Relaxed point defects in CuMg2GaTe4 (I-42m)

Each is one defect in a periodic cell, named by the atoms that it adds and removes. Nearby atoms may have rearranged, and its site needn't be the most stable one. Unless it was free, the lattice is the bulk crystal's, which may come from another functional.

One Te vacancy (Cu6Ga6Mg12Te23, charge +2), relaxed in r2SCAN:
47
Lattice="3.1126 -9.3377 -6.2941 3.1126 9.3377 -6.2941 9.3377 -3.1126 6.2941" pbc="T T T"
Mg 6.172 -3.138 -9.531
Mg 9.661 -0.42 -9.006
Mg 5.833 3.433 -9.031
Te 4.633 -4.635 -7.718
Te 7.662 -1.651 -7.723
Te 4.599 1.452 -7.737
Ga 6.69 -5.774 -6.68
Cu 9.362 -3.095 -6.35
Cu 3.145 -3.022 -6.275
Cu 9.343 3.111 -6.281
Ga 6.222 0.004 -6.232
Ga 12.472 0.001 -6.243
Ga 6.202 6.226 -6.238
Te 13.92 -4.712 -4.853
Te 10.863 -1.563 -4.873
Te 7.829 1.558 -4.866
Te 4.63 4.616 -4.864
Te 7.891 -4.583 -4.757
Te 4.634 -1.533 -4.792
Mg 12.37 -3.146 -3.187
Mg 3.074 0.067 -3.158
Mg 6.275 3.11 -3.211
Mg 9.398 -6.294 -3.145
Mg 6.188 -3.07 -3.13
Mg 9.345 -0.004 -3.147
Te 10.91 -10.872 -1.464
Te 1.579 -1.534 -1.459
Te 7.773 -1.541 -1.465
Te 4.74 1.54 -1.45
Te 10.93 1.551 -1.499
Te 7.766 4.69 -1.5
Te 7.798 -7.747 -1.411
Te 4.706 -4.658 -1.402
Te 10.892 -4.701 -1.449
Cu 12.042 5.816 -0.395
Cu 12.451 -0.008 -0.063
Ga 9.301 3.065 -0.064
Ga 9.331 -3.113 -0.01
Cu 6.291 -0.005 0.011
Te 10.974 -7.75 1.426
Te 7.762 -4.677 1.427
Te 4.675 -1.49 1.428
Te 10.917 -1.528 1.406
Te 7.795 1.506 1.446
Mg 9.344 -6.188 3.108
Mg 6.25 -3.104 3.112
Mg 9.38 -0.036 3.116

One Te vacancy (Cu6Ga6Mg12Te23, charge -2), relaxed in r2SCAN:
47
Lattice="3.1126 -9.3377 -6.2941 3.1126 9.3377 -6.2941 9.3377 -3.1126 6.2941" pbc="T T T"
Mg 6.245 -3.136 -9.391
Te 7.854 -1.509 -7.806
Te 4.726 1.602 -7.799
Te 4.68 -4.623 -7.729
Cu 3.128 -3.154 -6.253
Cu 9.32 -3.101 -6.322
Ga 6.23 -0.028 -6.331
Cu 3.142 3.102 -6.343
Ga 5.88 -6.554 -5.897
Te 7.805 -4.644 -4.859
Te 10.892 -1.569 -4.852
Te 7.809 1.574 -4.871
Te 4.656 4.666 -4.86
Te 13.973 -4.696 -4.811
Te 4.689 -1.586 -4.824
Mg 5.801 -8.834 -3.288
Mg 3.633 -6.675 -3.301
Mg 9.316 -0.02 -3.16
Mg 6.199 3.076 -3.159
Mg 9.307 -6.144 -3.141
Mg 6.297 -3.155 -3.137
Mg 12.432 -3.086 -3.104
Mg 3.22 0.069 -3.147
Te 10.951 -10.862 -1.491
Te 7.767 -7.766 -1.483
Te 4.685 -4.719 -1.485
Te 1.583 -1.506 -1.496
Te 10.916 1.546 -1.49
Te 7.765 4.712 -1.503
Te 10.931 -4.696 -1.386
Te 7.751 -1.522 -1.399
Te 4.695 1.578 -1.438
Cu 12.084 5.856 -0.361
Ga 9.395 -9.268 0.028
Cu 6.262 -6.201 -0.025
Ga 3.171 -3.082 0.003
Ga 9.346 -3.101 0.021
Cu 6.161 0.005 0.015
Ga 9.292 3.099 -0.031
Te 7.773 -4.676 1.499
Te 10.939 -1.518 1.457
Te 4.517 -1.338 1.548
Te 7.733 1.551 1.454
Te 11.133 -7.924 1.583
Mg 9.448 -6.28 3.112
Mg 6.173 -2.993 3.108
Mg 9.415 0.109 3.145

One Te vacancy (Cu6Ga6Mg12Te23, charge +1, atomic moments summing to 0.6 μB), relaxed in r2SCAN:
47
Lattice="3.1126 -9.3377 -6.2941 3.1126 9.3377 -6.2941 9.3377 -3.1126 6.2941" pbc="T T T"
Mg 6.058 -3.218 -9.496
Mg 5.849 3.434 -9.002
Mg 9.677 -0.442 -8.944
Te 4.581 1.44 -7.751
Te 4.592 -4.666 -7.662
Te 7.617 -1.662 -7.749
Ga 7.181 -5.287 -7.142
Cu 9.277 -3.175 -6.365
Cu 3.154 -3.029 -6.267
Cu 9.357 3.114 -6.268
Ga 6.205 -0.014 -6.231
Ga 12.48 0.002 -6.221
Ga 6.178 6.231 -6.21
Te 13.916 -4.712 -4.879
Te 10.837 -1.588 -4.919
Te 7.819 1.554 -4.879
Te 4.603 4.607 -4.859
Te 4.632 -1.541 -4.774
Te 7.877 -4.596 -4.667
Mg 12.343 -3.163 -3.209
Mg 9.325 -0.036 -3.168
Mg 6.192 3.011 -3.18
Mg 9.409 -6.268 -3.148
Mg 6.213 -3.071 -3.124
Mg 3.121 0.094 -3.126
Te 10.893 -10.856 -1.49
Te 1.576 -1.533 -1.463
Te 10.903 1.531 -1.511
Te 7.743 4.653 -1.527
Te 7.819 -7.739 -1.398
Te 10.907 -4.705 -1.42
Te 4.706 -4.637 -1.37
Te 7.774 -1.541 -1.432
Te 4.732 1.487 -1.401
Cu 12.021 5.825 -0.434
Cu 12.433 -0.019 -0.066
Ga 9.279 3.057 -0.066
Ga 9.344 -3.11 -0.011
Cu 6.285 -0.018 0.023
Te 7.776 -4.677 1.445
Te 10.916 -1.536 1.431
Te 10.981 -7.75 1.457
Te 4.661 -1.49 1.458
Te 7.791 1.498 1.454
Mg 9.34 -6.2 3.129
Mg 6.234 -3.118 3.118
Mg 9.413 0.015 3.138

One Te vacancy (Cu6Ga6Mg12Te23, charge -1, atomic moments summing to 0.4 μB), relaxed in r2SCAN:
47
Lattice="3.1126 -9.3377 -6.2941 3.1126 9.3377 -6.2941 9.3377 -3.1126 6.2941" pbc="T T T"
Mg 6.234 -3.171 -9.362
Te 7.843 -1.487 -7.835
Te 4.762 1.62 -7.843
Te 4.704 -4.686 -7.66
Cu 3.158 3.102 -6.362
Cu 3.137 -3.149 -6.267
Cu 9.321 -3.083 -6.347
Ga 6.233 -0.008 -6.337
Ga 5.927 -6.501 -5.789
Te 10.879 -1.564 -4.87
Te 7.786 1.586 -4.856
Te 4.643 4.645 -4.851
Te 13.962 -4.733 -4.788
Te 7.818 -4.609 -4.848
Te 4.68 -1.56 -4.838
Mg 5.944 -8.92 -3.295
Mg 3.573 -6.528 -3.318
Mg 9.353 -6.125 -3.151
Mg 9.321 0 -3.166
Mg 6.303 -3.091 -3.145
Mg 12.443 -3.072 -3.125
Mg 3.207 0.07 -3.128
Mg 6.166 3.061 -3.111
Te 10.934 -10.887 -1.501
Te 7.792 -7.737 -1.483
Te 4.706 -4.672 -1.486
Te 1.566 -1.53 -1.499
Te 10.917 1.546 -1.489
Te 7.761 4.689 -1.49
Te 10.952 -4.67 -1.398
Te 7.77 -1.504 -1.401
Te 4.629 1.592 -1.359
Cu 12.052 5.819 -0.356
Ga 9.371 -9.316 0.004
Cu 6.24 -6.209 -0.019
Ga 3.114 -3.112 0.003
Ga 9.359 -3.091 0.017
Cu 6.161 0.007 0.01
Ga 9.29 3.076 -0.025
Te 10.96 -1.515 1.445
Te 11.08 -7.917 1.518
Te 7.777 -4.676 1.472
Te 4.529 -1.404 1.501
Te 7.744 1.531 1.468
Mg 9.417 -6.283 3.097
Mg 6.168 -3.043 3.103
Mg 9.433 0.086 3.158

One Mg vacancy (Cu6Ga6Mg11Te24, charge -2), relaxed in r2SCAN:
47
Lattice="3.1126 -9.3377 -6.2941 3.1126 9.3377 -6.2941 9.3377 -3.1126 6.2941" pbc="T T T"
Mg 6.24 -3.115 -9.437
Te 4.806 1.663 -7.851
Te 4.663 -4.66 -7.747
Te 7.788 -1.55 -7.746
Cu 3.194 3.041 -6.364
Cu 9.337 -3.099 -6.297
Ga 6.131 0.033 -6.333
Cu 3.2 -9.267 -6.23
Ga 6.171 -6.304 -6.243
Te 7.787 -4.655 -4.855
Te 4.663 4.663 -4.853
Te 14.032 -4.623 -4.823
Te 4.644 -1.61 -4.833
Te 10.894 -1.568 -4.845
Te 7.792 1.558 -4.849
Te 4.552 -7.643 -4.733
Mg 6.143 -9.271 -3.212
Mg 9.335 -0.007 -3.158
Mg 6.222 3.104 -3.169
Mg 9.323 -6.209 -3.146
Mg 6.152 -3.209 -3.092
Mg 12.505 -3.029 -3.072
Mg 3.109 -0.036 -3.147
Te 4.521 -4.793 -1.566
Te 7.743 -7.756 -1.473
Te 7.756 -1.57 -1.467
Te 4.681 1.532 -1.466
Te 10.929 1.538 -1.463
Te 7.775 4.679 -1.462
Te 10.907 -10.894 -1.44
Te 10.928 -4.69 -1.448
Te 1.535 -1.542 -1.437
Cu 6.15 -6.156 -0.078
Ga 3.195 -3.153 -0.066
Ga 9.374 -9.238 0.044
Ga 9.335 -3.131 0.001
Cu 6.226 -0.009 -0.001
Ga 9.375 3.124 0.004
Cu 12.374 -6.301 0.072
Te 7.749 -4.702 1.444
Te 10.93 -1.546 1.434
Te 7.777 1.545 1.45
Te 4.672 -1.525 1.47
Te 10.996 -7.911 1.567
Mg 9.416 -6.269 3.081
Mg 6.24 -3.088 3.15
Mg 9.352 -0.011 3.154

One Mg vacancy (Cu6Ga6Mg11Te24, charge -1, atomic moments summing to 0.7 μB), relaxed in r2SCAN:
47
Lattice="3.1126 -9.3377 -6.2941 3.1126 9.3377 -6.2941 9.3377 -3.1126 6.2941" pbc="T T T"
Mg 6.255 -3.097 -9.444
Mg 9.256 0.075 -9.446
Te 4.814 1.659 -7.853
Te 4.664 -4.643 -7.773
Te 7.787 -1.548 -7.729
Cu 3.203 3.046 -6.361
Cu 3.159 -9.278 -6.262
Ga 6.166 -6.254 -6.253
Cu 9.34 -3.103 -6.291
Ga 6.132 0.033 -6.321
Te 4.53 -7.69 -4.789
Te 7.78 -4.651 -4.841
Te 14.025 -4.635 -4.832
Te 4.648 -1.608 -4.822
Te 10.9 -1.572 -4.843
Te 7.78 1.565 -4.845
Te 4.659 4.658 -4.847
Mg 9.338 -6.214 -3.157
Mg 9.328 -0.009 -3.164
Mg 6.213 3.103 -3.152
Mg 6.157 -3.202 -3.075
Mg 12.514 -3.035 -3.076
Mg 3.111 -0.026 -3.144
Te 4.505 -4.784 -1.559
Te 10.897 -10.901 -1.475
Te 7.759 -7.739 -1.455
Te 10.933 -4.692 -1.451
Te 7.757 -1.568 -1.456
Te 10.93 1.523 -1.467
Te 7.768 4.677 -1.457
Te 1.538 -1.543 -1.426
Te 4.664 1.536 -1.441
Cu 6.145 -6.152 -0.068
Ga 9.378 -9.272 0.043
Cu 12.402 -6.285 0.045
Ga 3.189 -3.151 -0.024
Ga 9.341 -3.132 0
Cu 6.223 -0.009 0
Ga 9.37 3.117 -0.008
Te 7.76 -4.716 1.442
Te 10.94 -1.553 1.425
Te 7.781 1.543 1.443
Te 11.039 -7.89 1.524
Te 4.661 -1.501 1.478
Mg 9.415 -6.286 3.115
Mg 6.218 -3.106 3.139
Mg 9.36 -0.012 3.132

One Ga vacancy (Cu6Ga5Mg12Te24, charge -3), relaxed in r2SCAN:
47
Lattice="3.1126 -9.3377 -6.2941 3.1126 9.3377 -6.2941 9.3377 -3.1126 6.2941" pbc="T T T"
Cu 6.204 -0.006 -12.532
Mg 6.374 -3.073 -9.381
Mg 9.275 -0.13 -9.39
Mg 6.096 3.069 -9.379
Te 4.664 -4.648 -7.767
Te 7.757 -1.534 -7.699
Te 4.697 1.538 -7.698
Cu 9.28 -3.098 -6.376
Cu 3.162 3.086 -6.369
Ga 6.216 -6.241 -6.297
Ga 12.39 -0.005 -6.265
Ga 6.234 6.173 -6.297
Cu 3.139 -3.067 -6.243
Cu 9.315 3.072 -6.199
Te 4.681 -1.532 -4.892
Te 7.758 1.514 -4.891
Te 4.65 -7.792 -4.804
Te 7.775 -4.655 -4.836
Te 14.014 -4.663 -4.767
Te 10.828 -1.596 -4.845
Te 4.668 4.619 -4.836
Mg 6.084 -3.066 -3.211
Mg 3.165 -0.125 -3.203
Mg 9.295 0.121 -3.217
Mg 6.356 3.046 -3.214
Mg 9.325 6.21 -3.152
Mg 9.323 -6.215 -3.144
Mg 12.498 -2.96 -3.087
Te 7.747 -7.774 -1.478
Te 4.692 -4.72 -1.454
Te 10.915 -4.664 -1.481
Te 7.782 -1.548 -1.516
Te 4.674 1.546 -1.495
Te 10.891 -10.913 -1.445
Te 1.529 -1.544 -1.421
Te 10.922 1.545 -1.434
Te 7.768 4.682 -1.432
Cu 6.248 0.002 -0.059
Ga 9.357 -3.079 -0.018
Ga 9.375 3.141 -0.005
Te 10.902 -7.762 1.416
Te 7.79 -4.668 1.443
Te 4.705 -1.539 1.422
Te 7.773 1.544 1.446
Te 10.935 -1.534 1.466
Mg 9.35 -6.235 3.145
Mg 9.351 -0.009 3.151

One Ga vacancy (Cu6Ga5Mg12Te24, charge -2, atomic moments summing to 0.7 μB), relaxed in r2SCAN:
47
Lattice="3.1126 -9.3377 -6.2941 3.1126 9.3377 -6.2941 9.3377 -3.1126 6.2941" pbc="T T T"
Cu 6.212 -0.011 -12.544
Mg 6.302 -3.094 -9.388
Mg 9.312 -0.079 -9.416
Mg 6.155 3.084 -9.394
Te 4.646 -4.658 -7.751
Te 7.8 -1.568 -7.738
Te 4.67 1.574 -7.717
Ga 6.22 -6.244 -6.304
Cu 9.298 -3.103 -6.335
Ga 12.412 -0.004 -6.277
Cu 3.143 3.093 -6.318
Ga 6.234 6.185 -6.3
Cu 3.138 -3.069 -6.226
Cu 9.325 3.075 -6.203
Te 4.698 -1.513 -4.933
Te 7.758 1.511 -4.921
Te 4.651 -7.799 -4.817
Te 7.762 -4.652 -4.83
Te 14.013 -4.653 -4.779
Te 10.839 -1.579 -4.838
Te 4.676 4.624 -4.817
Mg 6.082 -3.043 -3.214
Mg 3.168 -0.136 -3.21
Mg 9.284 0.124 -3.21
Mg 6.341 3.015 -3.206
Mg 9.328 6.215 -3.156
Mg 9.327 -6.209 -3.144
Mg 12.475 -2.996 -3.094
Te 7.76 -7.766 -1.468
Te 10.913 -4.671 -1.467
Te 7.778 -1.542 -1.514
Te 4.667 1.533 -1.494
Te 10.893 -10.922 -1.443
Te 4.704 -4.706 -1.447
Te 1.534 -1.546 -1.426
Te 10.925 1.542 -1.43
Te 7.756 4.678 -1.436
Cu 6.243 -0.002 -0.059
Ga 9.344 -3.082 -0.023
Ga 9.363 3.13 0.021
Te 10.91 -7.772 1.429
Te 7.789 -4.672 1.449
Te 4.705 -1.54 1.423
Te 7.76 1.54 1.446
Te 10.922 -1.543 1.476
Mg 9.359 -6.23 3.143
Mg 9.337 -0.01 3.155

One interstitial Te atom (Cu6Ga6Mg12Te25, charge -2), loosely relaxed in r2SCAN:
49
Lattice="3.1126 -9.3377 -6.2941 3.1126 9.3377 -6.2941 9.3377 -3.1126 6.2941" pbc="T T T"
Mg 5.999 -3.087 -9.456
Mg 6.237 3.027 -9.513
Mg 9.36 -0.085 -9.326
Te 4.602 1.529 -7.814
Te 7.759 -1.672 -7.727
Te 5.159 -4.965 -7.362
Ga 6.21 -0.013 -6.359
Ga 12.453 -0.031 -6.276
Ga 6.182 6.21 -6.333
Cu 9.296 -3.179 -6.202
Ga 6.602 -6.536 -6.072
Te 14.169 -4.464 -5.238
Te 4.648 -1.591 -4.918
Te 7.778 1.568 -4.891
Te 4.56 4.69 -4.871
Te 4.728 -7.968 -4.79
Te 10.906 -1.637 -4.813
Te 8.03 -4.823 -4.608
Mg 6.206 -3.232 -3.268
Mg 3.061 0.064 -3.341
Mg 9.309 -0.037 -3.185
Mg 6.179 3.134 -3.205
Mg 12.426 -3.352 -3.135
Mg 9.272 6.29 -3.04
Mg 9.748 -6.221 -2.918
Te 12.572 -6.111 -2.643
Te 10.96 -10.728 -1.578
Te 1.619 -1.557 -1.629
Te 7.581 -1.505 -1.602
Te 4.75 1.39 -1.603
Te 10.896 1.541 -1.561
Te 7.837 -7.749 -1.451
Te 4.644 -4.725 -1.496
Te 7.68 4.691 -1.471
Te 10.591 -4.235 -1.041
Cu 12.481 -6.261 -0.09
Cu 6.115 -0.106 -0.091
Cu 6.232 -6.22 -0.025
Cu 12.401 0 -0.046
Ga 9.316 3.112 -0.033
Ga 9.013 -2.764 0.199
Te 7.639 1.412 1.228
Te 10.947 -7.771 1.409
Te 4.642 -1.569 1.442
Te 7.602 -4.609 1.546
Te 10.775 -1.28 1.576
Mg 9.311 -6.207 3.042
Mg 9.433 0.442 3.293
Cu 9.488 -2.976 5.984

One interstitial Te atom (Cu6Ga6Mg12Te25, charge -1, atomic moments summing to 0.7 μB), loosely relaxed in r2SCAN:
49
Lattice="3.1126 -9.3377 -6.2941 3.1126 9.3377 -6.2941 9.3377 -3.1126 6.2941" pbc="T T T"
Mg 6.082 -3.058 -9.51
Mg 6.215 3.053 -9.465
Mg 9.373 -0.088 -9.31
Te 4.598 1.523 -7.793
Te 7.761 -1.674 -7.719
Te 5.093 -4.939 -7.406
Cu 3.19 -3.136 -6.443
Ga 6.21 -0.021 -6.348
Ga 12.452 -0.016 -6.281
Cu 9.338 3.099 -6.302
Ga 6.195 6.207 -6.312
Cu 9.302 -3.191 -6.223
Ga 6.494 -6.491 -5.978
Te 14.145 -4.476 -5.294
Te 4.656 -1.587 -4.876
Te 7.766 1.552 -4.874
Te 4.564 4.668 -4.884
Te 10.899 -1.631 -4.84
Te 4.68 -7.97 -4.739
Te 7.992 -4.785 -4.617
Mg 3.066 0.056 -3.273
Mg 12.452 -3.284 -3.177
Mg 6.211 -3.207 -3.197
Mg 9.303 -0.06 -3.188
Mg 6.161 3.12 -3.2
Mg 9.278 6.302 -3.053
Mg 9.725 -6.238 -2.98
Te 12.674 -6.051 -2.723
Te 10.958 -10.717 -1.576
Te 1.608 -1.569 -1.591
Te 10.895 1.506 -1.565
Te 4.651 -4.727 -1.463
Te 7.642 -1.535 -1.534
Te 4.676 1.468 -1.537
Te 7.674 4.694 -1.502
Te 7.84 -7.734 -1.449
Te 10.635 -4.303 -1.097
Cu 0.166 0.172 -0.318
Cu 6.098 -0.088 -0.126
Ga 9.305 3.105 -0.113
Cu 12.391 -0.019 -0.044
Ga 9.057 -2.856 0.255
Te 7.637 1.434 1.203
Te 10.957 -7.767 1.407
Te 4.646 -1.554 1.44
Te 7.607 -4.648 1.566
Te 10.794 -1.331 1.574
Mg 9.323 -6.229 3.068
Mg 9.406 0.419 3.221

One interstitial Mg atom (Cu6Ga6Mg13Te24, charge +1, atomic moments summing to 0.6 μB), loosely relaxed in r2SCAN:
49
Lattice="3.1126 -9.3377 -6.2941 3.1126 9.3377 -6.2941 9.3377 -3.1126 6.2941" pbc="T T T"
Mg 6.42 -2.955 -9.277
Te 4.671 -4.703 -7.917
Te 4.648 1.583 -7.739
Te 7.881 -1.423 -7.631
Ga 6.227 -6.269 -6.34
Ga 12.417 -0.029 -6.262
Ga 6.212 0.064 -6.25
Cu 9.264 -3.054 -6.173
Cu 3.145 9.222 -6.216
Te 4.635 -7.801 -4.864
Te 4.648 -1.611 -4.9
Te 4.59 4.701 -4.858
Te 14.054 -4.788 -4.785
Te 7.78 -4.713 -4.846
Te 10.9 -1.613 -4.781
Te 7.804 1.61 -4.8
Mg 6.254 -9.284 -3.169
Mg 9.377 -6.28 -3.165
Mg 3.106 -6.221 -3.159
Mg 6.201 -3.154 -3.177
Mg 9.313 -0.053 -3.16
Mg 3.165 -0.041 -3.159
Mg 6.14 3.098 -3.185
Mg 12.505 -3.16 -3.132
Te 7.46 4.932 -1.639
Te 10.903 -4.689 -1.482
Te 7.744 -1.58 -1.48
Te 1.528 -1.543 -1.496
Te 4.713 1.497 -1.453
Te 10.952 1.491 -1.544
Te 7.793 -7.765 -1.441
Te 4.674 -4.706 -1.446
Te 10.799 -11.104 -1.313
Ga 9.11 3.286 -0.313
Cu 12.478 -6.251 -0.12
Ga 3.117 -3.082 -0.063
Cu 6.235 -6.232 0.002
Ga 9.302 -3.149 -0.049
Cu 6.277 -0.031 -0.002
Cu 12.442 -0.044 -0.01
Te 10.966 -7.787 1.372
Te 4.657 -1.504 1.402
Mg 10.842 1.567 1.412
Te 7.771 -4.699 1.459
Te 10.866 -1.553 1.486
Te 7.848 1.439 1.495
Mg 9.408 -6.263 3.077
Mg 6.167 -3.098 3.065
Mg 9.144 -0.244 3.317

One interstitial Ga atom (Cu6Ga7Mg12Te24, charge +3), loosely relaxed in r2SCAN:
49
Lattice="3.1126 -9.3377 -6.2941 3.1126 9.3377 -6.2941 9.3377 -3.1126 6.2941" pbc="T T T"
Mg 6.239 -3.084 -9.511
Mg 9.08 -0.053 -9.537
Mg 6.191 3.062 -9.51
Te 4.676 1.579 -7.76
Te 4.745 -4.59 -7.726
Te 7.774 -1.612 -7.746
Ga 6.08 6.007 -6.508
Ga 6.307 -6.178 -6.314
Cu 3.185 -3.074 -6.291
Cu 9.323 -3.122 -6.295
Ga 6.214 -0.019 -6.327
Cu 3.136 3.065 -6.277
Cu 9.215 3.189 -6.281
Cu 3.27 9.165 -6.272
Ga 12.405 -0.022 -6.15
Te 4.613 -7.759 -4.987
Te 14.012 -4.606 -4.913
Te 7.85 1.518 -4.907
Te 7.805 -4.605 -4.807
Te 4.692 -1.555 -4.826
Te 10.823 -1.612 -4.828
Te 4.661 4.597 -4.837
Ga 9.316 -9.36 -3.366
Mg 9.289 5.961 -3.255
Mg 6.254 3 -3.177
Mg 12.441 3.022 -3.222
Mg 9.402 -6.01 -3.111
Mg 12.47 -3.079 -3.147
Mg 6.285 -3.007 -3.109
Mg 3.233 0.018 -3.098
Mg 9.289 -0.03 -3.105
Te 10.769 -10.858 -1.625
Te 7.823 -7.882 -1.63
Te 4.694 -4.71 -1.583
Te 1.562 -1.607 -1.575
Te 10.951 1.478 -1.469
Te 7.701 4.647 -1.459
Te 10.981 -4.622 -1.398
Te 7.746 -1.476 -1.284
Te 4.789 1.498 -1.316
Ga 9.473 3.205 -0.21
Ga 9.399 -3.069 0.029
Cu 6.247 0.017 0.393
Te 7.819 -4.774 1.337
Te 10.949 -7.769 1.372
Te 4.541 -1.689 1.486
Te 10.982 -1.555 1.511
Te 7.927 1.678 1.58
Mg 9.554 0.031 3.198

Te in place of one Cu atom (Cu5Ga6Mg12Te25, charge +3), relaxed in r2SCAN:
48
Lattice="3.1126 -9.3377 -6.2941 3.1126 9.3377 -6.2941 9.3377 -3.1126 6.2941" pbc="T T T"
Mg 6.312 -3.163 -9.394
Mg 9.392 -0.11 -9.356
Mg 6.121 3.171 -9.363
Te 4.63 -4.627 -7.758
Te 7.772 -1.573 -7.72
Te 4.656 1.567 -7.718
Ga 6.364 -6.081 -6.447
Cu 9.336 -3.095 -6.306
Ga 6.218 0.005 -6.264
Cu 9.33 3.098 -6.259
Ga 12.287 0.168 -6.156
Ga 6.37 6.045 -6.161
Te 4.652 -1.585 -4.852
Te 7.815 -4.617 -4.836
Te 10.842 -1.568 -4.842
Te 7.802 1.561 -4.845
Te 4.636 4.606 -4.843
Te 4.857 -7.596 -4.717
Te 13.793 -4.844 -4.71
Mg 9.352 -6.201 -3.158
Mg 3.186 0.068 -3.222
Mg 6.237 3.084 -3.169
Mg 12.387 3.073 -3.199
Mg 9.303 6.163 -3.202
Mg 6.227 -3.073 -3.143
Mg 12.362 -3.01 -3.054
Mg 9.307 -0.006 -3.139
Te 10.657 -10.628 -1.575
Te 1.818 -1.794 -1.57
Te 7.728 -7.708 -1.477
Te 4.741 -4.729 -1.468
Te 10.931 1.506 -1.459
Te 7.735 4.697 -1.472
Te 10.9 -4.695 -1.445
Te 7.775 -1.547 -1.441
Te 4.713 1.528 -1.45
Ga 9.212 2.983 -0.172
Cu 12.452 -6.193 -0.009
Ga 9.335 -3.119 -0.009
Cu 6.234 -0.036 -0.017
Cu 12.441 -0.032 0.007
Te 10.924 -7.734 1.439
Te 7.766 -4.688 1.438
Te 10.904 -1.557 1.443
Te 4.697 -1.541 1.444
Te 7.727 1.531 1.428
Mg 9.409 0.06 3.054
Te 9.338 -3.109 6.284

Te in place of one Cu atom (Cu5Ga6Mg12Te25, charge +1), loosely relaxed in r2SCAN:
48
Lattice="3.1126 -9.3377 -6.2941 3.1126 9.3377 -6.2941 9.3377 -3.1126 6.2941" pbc="T T T"
Mg 6.137 -3.089 -9.516
Mg 9.382 -0.12 -9.383
Mg 6.092 3.113 -9.378
Te 7.733 -1.594 -7.792
Te 4.592 1.502 -7.768
Te 4.669 -4.603 -7.715
Ga 6.453 -5.993 -6.369
Cu 9.369 -3.019 -6.352
Cu 3.12 -3.062 -6.268
Ga 6.211 -0.013 -6.313
Ga 12.307 0.138 -6.155
Cu 9.331 3.066 -6.226
Ga 6.317 5.989 -6.166
Te 13.864 -4.753 -4.877
Te 7.914 -4.507 -4.798
Te 10.843 -1.552 -4.816
Te 4.649 -1.536 -4.832
Te 7.772 1.53 -4.836
Te 4.58 4.567 -4.83
Te 4.974 -7.482 -4.69
Mg 12.4 -3.197 -3.177
Mg 3.148 0.102 -3.158
Mg 6.22 3.081 -3.157
Mg 9.336 -6.23 -3.131
Mg 6.169 -3.111 -3.134
Mg 9.266 -0.042 -3.109
Mg 12.357 3.024 -3.116
Mg 9.292 6.132 -3.118
Te 1.906 -1.892 -1.653
Te 10.637 -10.609 -1.589
Te 7.701 -7.74 -1.452
Te 4.719 -4.813 -1.45
Te 10.876 -4.7 -1.423
Te 7.712 -1.588 -1.419
Te 4.723 1.545 -1.406
Te 10.822 1.497 -1.424
Te 7.709 4.653 -1.445
Te 0.618 0.538 -0.561
Ga 9.3 -3.144 0.014
Cu 6.196 -0.069 0.04
Cu 12.401 -0.053 -0.037
Ga 9.207 3.034 0.039
Te 10.868 -1.562 1.448
Te 10.91 -7.735 1.462
Te 7.753 -4.714 1.496
Te 4.667 -1.627 1.464
Te 7.68 1.464 1.486
Mg 9.406 0.055 3.137

Te in place of one Cu atom (Cu5Ga6Mg12Te25, charge +2, atomic moments summing to 0.6 μB), loosely relaxed in r2SCAN:
48
Lattice="3.1126 -9.3377 -6.2941 3.1126 9.3377 -6.2941 9.3377 -3.1126 6.2941" pbc="T T T"
Mg 6.231 -3.11 -9.492
Mg 9.386 -0.119 -9.369
Mg 6.063 3.153 -9.351
Te 4.653 -4.608 -7.756
Te 7.749 -1.588 -7.763
Te 4.6 1.519 -7.73
Ga 6.397 -6.017 -6.383
Cu 3.117 -3.08 -6.302
Cu 9.356 -3.049 -6.333
Ga 6.22 -0.009 -6.29
Ga 12.264 0.165 -6.155
Cu 9.32 3.084 -6.215
Ga 6.358 5.987 -6.16
Te 13.903 -4.747 -4.867
Te 4.664 -1.581 -4.853
Te 7.877 -4.549 -4.814
Te 10.835 -1.563 -4.823
Te 7.782 1.532 -4.823
Te 4.621 4.563 -4.824
Te 4.904 -7.511 -4.675
Mg 12.412 -3.127 -3.158
Mg 3.174 0.024 -3.186
Mg 9.301 6.149 -3.155
Mg 9.335 -6.218 -3.134
Mg 6.198 -3.103 -3.129
Mg 9.275 -0.043 -3.11
Mg 12.374 3.028 -3.146
Mg 6.214 3.05 -3.136
Te 10.598 -10.577 -1.592
Te 1.876 -1.896 -1.6
Te 7.685 -7.709 -1.461
Te 4.735 -4.799 -1.46
Te 7.717 4.675 -1.467
Te 10.893 -4.693 -1.443
Te 7.734 -1.577 -1.41
Te 4.677 1.524 -1.402
Te 10.872 1.479 -1.433
Te 0.426 0.414 -0.426
Ga 9.245 3.048 -0.08
Ga 9.322 -3.139 0.012
Cu 12.405 -0.061 0.017
Cu 6.212 -0.038 0.022
Te 10.908 -7.733 1.435
Te 7.719 1.537 1.439
Te 7.768 -4.708 1.484
Te 4.68 -1.593 1.463
Te 10.874 -1.58 1.489
Mg 9.376 0.074 3.095
